Relaxed structures from a DFT study of AlMe3 adsorbed on bare Pt(111)

They can include metastable forms and reference structures, such as a clean host or a free molecule. Learned potentials proposed many of the starting structures, and made any amorphous part.

A slab (AlC3H9Pt64), relaxed in vdW-DF2 with the first 32 atoms held:
77
Lattice="11.6431 0 0 -5.8215 10.0832 0 0 0 29.3636" pbc="T T F"
Pt 0 1.681 5.243
Pt 2.911 1.681 5.243
Pt 5.821 1.681 5.243
Pt 8.732 1.681 5.243
Pt -1.456 4.201 5.243
Pt 1.456 4.201 5.243
Pt 4.366 4.201 5.243
Pt 7.277 4.201 5.243
Pt -2.911 6.722 5.243
Pt 0 6.722 5.243
Pt 2.911 6.722 5.243
Pt 5.821 6.722 5.243
Pt -4.366 9.243 5.243
Pt -1.456 9.243 5.243
Pt 1.456 9.243 5.243
Pt 4.366 9.243 5.243
Pt 1.456 0.84 7.62
Pt 4.366 0.84 7.62
Pt 7.277 0.84 7.62
Pt 10.188 0.84 7.62
Pt 0 3.361 7.62
Pt 2.911 3.361 7.62
Pt 5.821 3.361 7.62
Pt 8.732 3.361 7.62
Pt -1.456 5.882 7.62
Pt 1.456 5.882 7.62
Pt 4.366 5.882 7.62
Pt 7.277 5.882 7.62
Pt -2.911 8.402 7.62
Pt 0 8.402 7.62
Pt 2.911 8.402 7.62
Pt 5.821 8.402 7.62
Pt 5.838 0.024 10.032
Pt 11.63 -0.001 9.97
Pt 1.45 2.526 9.951
Pt 4.397 2.499 9.998
Pt 7.261 2.487 10.032
Pt 10.166 2.513 9.972
Pt 2.911 5.042 9.956
Pt 5.828 5.037 9.96
Pt 8.732 5.03 9.962
Pt -0.002 5.077 10.006
Pt -4.356 7.561 9.961
Pt -1.417 7.558 10.011
Pt 1.43 7.571 10.022
Pt 4.352 7.572 9.969
Pt -2.899 10.072 9.957
Pt 2.899 10.075 10.02
Pt 2.898 1.683 12.344
Pt 4.357 4.209 12.345
Pt 0.016 1.683 12.361
Pt -1.445 4.192 12.361
Pt 1.454 4.192 12.358
Pt 7.286 4.201 12.365
Pt -2.912 6.721 12.356
Pt 2.921 6.707 12.354
Pt 5.836 6.702 12.362
Pt -4.346 9.243 12.364
Pt -1.462 9.244 12.363
Pt 8.743 1.73 12.482
Pt 1.419 9.211 12.475
Pt 4.453 9.193 12.45
Pt 5.781 1.707 12.69
Pt -0.005 6.708 12.675
Al 2.985 10.04 14.242
C 5.605 1.804 14.792
C -0.023 6.67 14.784
H 4.691 2.343 15.031
H -0.597 5.798 15.093
H 1.009 6.6 15.123
H -0.493 7.59 15.128
H 5.56 0.783 15.169
H 6.476 2.334 15.175
C 2.975 9.992 16.208
H 7.867 0.324 16.604
H 9.633 0.488 16.606
H 3.072 8.961 16.557
